Relaxed crystal structures

Ni5VO8 (F-43m), relaxed in r2SCAN+U:
{"group": "F-43m", "cell": {"a": 8.258}, "sites": [["V", "4a", 0, 0, 0], ["Ni", "4c", 0.25, 0.25, 0.25], ["Ni", "16e", 0.622, 0.622, 0.622], ["O", "16e", 0.3802, 0.3802, 0.3802], ["O", "16e", 0.8783, 0.8783, 0.8783]]}

Ni3O4 (C2/m), relaxed in r2SCAN+U:
{"group": "C2/m", "cell": {"a": 4.86, "b": 3.605, "c": 7.866, "beta": 92.59}, "sites": [["Ni", "2a", 0, 0, 0], ["Ni", "4i", 0.3099, 0, 0.6421], ["O", "4i", 0.274, 0, 0.3907], ["O", "4i", 0.3276, 0, 0.879]]}

Ni9O10 (P2/m), relaxed in r2SCAN+U:
{"group": "P2/m", "cell": {"a": 7.234, "b": 2.9, "c": 8.913, "beta": 105.85}, "sites": [["Ni", "2m", 0.4086, 0, 0.2024], ["Ni", "2m", 0.8051, 0, 0.4026], ["Ni", "2n", 0.2862, 0.5, 0.9091], ["Ni", "2n", 0.0974, 0.5, 0.2876], ["Ni", "1h", 0.5, 0.5, 0.5], ["O", "2n", 0.2392, 0.5, 0.1217], ["O", "2n", 0.5901, 0.5, 0.2957], ["O", "1f", 0, 0.5, 0.5], ["O", "2m", 0.1063, 0, 0.79], ["O", "1d", 0.5, 0, 0], ["O", "2m", 0.2985, 0, 0.4048]]}

Ni4O5 (C2/m), relaxed in r2SCAN+U:
{"group": "C2/m", "cell": {"a": 20.906, "b": 2.946, "c": 5.785, "beta": 97.89}, "sites": [["Ni", "4i", 0.0547, 0, 0.2772], ["Ni", "4i", 0.5937, 0, 0.797], ["Ni", "4i", 0.1982, 0, 0.1047], ["Ni", "4i", 0.1975, 0, 0.5957], ["O", "4i", 0.5014, 0, 0.2524], ["O", "4i", 0.1017, 0, 0.0287], ["O", "4i", 0.1028, 0, 0.5715], ["O", "4i", 0.7064, 0, 0.3533], ["O", "4i", 0.6994, 0, 0.8507]]}

Ni4TeO8 (C2/m), relaxed in r2SCAN+U:
{"group": "C2/m", "cell": {"a": 10.401, "b": 5.671, "c": 7.475, "beta": 139.64}, "sites": [["Te", "2a", 0, 0, 0], ["Ni", "4e", 0.25, 0.25, 0], ["Ni", "4i", 0.7476, 0, 0.405], ["O", "4i", 0.7292, 0, 0.7978], ["O", "4i", 0.8009, 0, 0.2105], ["O", "8j", 0.5564, 0.2668, 0.2416]]}

Ni9O10 (P-1), relaxed in r2SCAN+U:
{"group": "P-1", "cell": {"a": 2.952, "b": 5.072, "c": 12.093, "alpha": 96.62, "beta": 90.54, "gamma": 90.87}, "sites": [["Ni", "1a", 0, 0, 0], ["Ni", "2i", 0.0012, 0.1951, 0.6009], ["Ni", "2i", 0.0057, 0.4102, 0.1881], ["Ni", "2i", 0.486, 0.0928, 0.8], ["Ni", "2i", 0.491, 0.3062, 0.3985], ["O", "1f", 0.5, 0, 0.5], ["O", "1g", 0, 0.5, 0.5], ["O", "2i", 0.0372, 0.8888, 0.7], ["O", "2i", 0.0428, 0.7411, 0.1155], ["O", "2i", 0.4976, 0.6188, 0.2966], ["O", "2i", 0.4983, 0.8188, 0.8923]]}

Ni9O10 (C2/m), relaxed in r2SCAN+U:
{"group": "C2/m", "cell": {"a": 20.86, "b": 2.914, "c": 5.949, "beta": 98.12}, "sites": [["Ni", "2c", 0, 0, 0.5], ["Ni", "4i", 0.5964, 0, 0.2847], ["Ni", "4i", 0.596, 0, 0.8114], ["Ni", "4i", 0.2, 0, 0.0995], ["Ni", "4i", 0.1993, 0, 0.5988], ["O", "4i", 0.5001, 0, 0.2961], ["O", "4i", 0.1034, 0, 0.0517], ["O", "4i", 0.0924, 0, 0.5458], ["O", "4i", 0.6994, 0, 0.3542], ["O", "4i", 0.6988, 0, 0.8435]]}

Ni4TeO8 (C2/m), relaxed in r2SCAN:
{"group": "C2/m", "cell": {"a": 10.341, "b": 5.662, "c": 7.363, "beta": 139.21}, "sites": [["Te", "2a", 0, 0, 0], ["Ni", "4e", 0.25, 0.25, 0], ["Ni", "4i", 0.7439, 0, 0.4028], ["O", "4i", 0.7298, 0, 0.7962], ["O", "4i", 0.7958, 0, 0.2081], ["O", "8j", 0.5555, 0.266, 0.2448]]}
